Relaxed surfaces of Tc3Zr4AsBa (P4/nmm)

Miller indices refer to the conventional cell with roughly a = 4.6 Å, c = 18.8 Å. A slab's termination, or an adsorbate's site, needn't be the most stable one. Unless it was free, the lattice is the bulk crystal's, which may come from another functional.

A (001) slab (2 As, 2 Ba, 6 Tc and 8 Zr atoms), relaxed in r2SCAN:
18
Lattice="4.6554 0 0 0 4.6554 0 0 0 31.6803" pbc="T T F"
Ba 3.492 3.492 7.962
As 1.164 1.164 9.135
Zr 3.492 1.164 11.034
Zr 1.164 3.492 11.034
Tc 1.164 1.164 12.534
Tc 3.492 3.492 12.48
Zr 3.492 1.164 14.225
Zr 1.164 3.492 14.225
Tc 1.164 1.164 15.835
Tc 3.492 3.492 15.845
Zr 3.492 1.164 17.456
Zr 1.164 3.492 17.456
Tc 3.492 3.492 19.146
Tc 1.164 1.164 19.2
Zr 3.492 1.164 20.646
Zr 1.164 3.492 20.646
As 3.492 3.492 22.545
Ba 1.164 1.164 23.718

A (001) slab with Ba2 beyond the crystal's formula (4 As, 6 Ba, 12 Tc and 16 Zr atoms), relaxed in r2SCAN:
38
Lattice="4.6554 0 0 0 9.3107 0 0 0 39.6564" pbc="T T F"
Ba 1.164 3.501 9.508
Ba 3.492 1.07 11.981
Ba 3.492 5.906 11.984
As 1.164 3.488 12.851
As 1.164 8.146 13.397
Zr 1.164 1.272 15.001
Zr 3.492 3.494 15.016
Zr 1.164 5.71 15.012
Zr 3.492 8.143 15.028
Tc 3.492 1.18 16.457
Tc 3.492 5.802 16.476
Tc 1.164 8.143 16.463
Tc 1.164 3.492 16.572
Zr 1.164 1.154 18.199
Zr 3.492 3.494 18.237
Zr 1.164 5.827 18.217
Zr 3.492 8.142 18.198
Tc 3.492 1.16 19.814
Tc 1.164 3.496 19.842
Tc 1.164 8.144 19.806
Tc 3.492 5.822 19.851
Zr 1.164 1.161 21.419
Zr 3.492 8.139 21.44
Zr 3.492 3.502 21.458
Zr 1.164 5.824 21.458
Tc 3.492 1.163 23.084
Tc 1.164 3.476 23.199
Tc 3.492 5.823 23.194
Tc 1.164 8.164 23.18
Zr 1.164 1.161 24.641
Zr 1.164 5.824 24.629
Zr 3.492 8.256 24.645
Zr 3.492 3.383 24.656
As 3.492 5.82 26.259
As 3.492 1.167 26.805
Ba 1.164 3.585 27.676
Ba 1.164 8.06 27.672
Ba 3.492 1.155 30.148

A (001) slab with As2Ba4 beyond the crystal's formula (6 As, 8 Ba, 12 Tc and 16 Zr atoms), relaxed in r2SCAN:
42
Lattice="4.6554 0 0 0 9.3107 0 0 0 42.5652" pbc="T T F"
Ba 1.164 8.386 9.685
As 3.492 1.182 10.15
Ba 1.164 3.361 10.139
Ba 3.492 1.152 13.37
Ba 3.492 5.798 13.372
As 1.164 3.485 14.381
As 1.164 8.142 14.841
Zr 1.164 1.266 16.459
Zr 3.492 3.493 16.473
Zr 1.164 5.712 16.467
Zr 3.492 8.137 16.478
Tc 3.492 1.174 17.911
Tc 3.492 5.807 17.934
Tc 1.164 8.144 17.918
Tc 1.164 3.492 18.026
Zr 3.492 8.142 19.649
Zr 1.164 1.154 19.654
Zr 3.492 3.494 19.692
Zr 1.164 5.826 19.672
Tc 3.492 1.161 21.272
Tc 1.164 3.494 21.294
Tc 3.492 5.822 21.306
Tc 1.164 8.144 21.259
Zr 1.164 1.161 22.873
Zr 3.492 3.501 22.911
Zr 1.164 5.824 22.916
Zr 3.492 8.14 22.893
Tc 3.492 1.163 24.539
Tc 3.492 5.822 24.647
Tc 1.164 8.159 24.631
Tc 1.164 3.481 24.655
Zr 1.164 1.162 26.092
Zr 3.492 3.389 26.107
Zr 1.164 5.829 26.087
Zr 3.492 8.254 26.098
As 3.492 5.824 27.724
As 3.492 1.17 28.185
Ba 1.164 3.503 29.195
Ba 1.164 8.168 29.193
Ba 3.492 1.295 32.426
As 1.164 3.474 32.416
Ba 3.492 5.58 32.88
